Relaxed crystal structures

TaSe2 (R3m), relaxed in r2SCAN+rVV10:
{"group": "R3m", "cell": {"a": 3.469, "c": 38.343}, "sites": [["Ta", "3a", 0, 0, 0], ["Ta", "3a", 0, 0, 0.1654], ["Se", "3a", 0, 0, 0.3765], ["Se", "3a", 0, 0, 0.2901], ["Se", "3a", 0, 0, 0.7893], ["Se", "3a", 0, 0, 0.5416]]}

Ta2AsSe2 (R3m), relaxed in r2SCAN+rVV10:
{"group": "R3m", "cell": {"a": 3.408, "c": 29.78}, "sites": [["As", "3a", 0, 0, 0], ["Ta", "3a", 0, 0, 0.3916], ["Ta", "3a", 0, 0, 0.2751], ["Se", "3a", 0, 0, 0.1143], ["Se", "3a", 0, 0, 0.8857]]}

Ta2Se2S (R3m), relaxed in r2SCAN+rVV10:
{"group": "R3m", "cell": {"a": 3.345, "c": 29.574}, "sites": [["S", "3a", 0, 0, 0], ["Ta", "3a", 0, 0, 0.3882], ["Ta", "3a", 0, 0, 0.2785], ["Se", "3a", 0, 0, 0.1124], ["Se", "3a", 0, 0, 0.8876]]}

Ta2Se3 (R3m), relaxed in r2SCAN+rVV10:
{"group": "R3m", "cell": {"a": 3.402, "c": 30.015}, "sites": [["Se", "3a", 0, 0, 0], ["Ta", "3a", 0, 0, 0.3913], ["Ta", "3a", 0, 0, 0.2754], ["Se", "3a", 0, 0, 0.1137], ["Se", "3a", 0, 0, 0.8863]]}

Ta2Se3 (P-6m2), no spin, relaxed in r2SCAN+rVV10:
{"group": "P-6m2", "cell": {"a": 3.4, "c": 10.599}, "sites": [["Se", "1a", 0, 0, 0], ["Ta", "2h", "1/3", "2/3", 0.1641], ["Se", "2g", 0, 0, 0.3222]]}

GeTa2Se2 (R3m), relaxed in r2SCAN+rVV10:
{"group": "R3m", "cell": {"a": 3.299, "c": 31.338}, "sites": [["Ge", "3a", 0, 0, 0], ["Ta", "3a", 0, 0, 0.3945], ["Ta", "3a", 0, 0, 0.2722], ["Se", "3a", 0, 0, 0.1155], ["Se", "3a", 0, 0, 0.8844]]}

Ta2SbSe2 (R3m), relaxed in r2SCAN+rVV10:
{"group": "R3m", "cell": {"a": 3.475, "c": 30.777}, "sites": [["Sb", "3a", 0, 0, 0], ["Ta", "3a", 0, 0, 0.3968], ["Ta", "3a", 0, 0, 0.2699], ["Se", "3a", 0, 0, 0.1164], ["Se", "3a", 0, 0, 0.8835]]}

Ta2SeS2 (R3m), relaxed in r2SCAN+rVV10:
{"group": "R3m", "cell": {"a": 3.312, "c": 28.951}, "sites": [["S", "3a", 0, 0, 0], ["Ta", "3a", 0, 0, 0.3902], ["Ta", "3a", 0, 0, 0.277], ["S", "3a", 0, 0, 0.1104], ["Se", "3a", 0, 0, 0.8844]]}

Ta2AsSe2 (R3m), relaxed in r2SCAN+D4:
{"group": "R3m", "cell": {"a": 3.413, "c": 29.988}, "sites": [["As", "3a", 0, 0, 0], ["Ta", "3a", 0, 0, 0.3912], ["Ta", "3a", 0, 0, 0.2755], ["Se", "3a", 0, 0, 0.1135], ["Se", "3a", 0, 0, 0.8865]]}
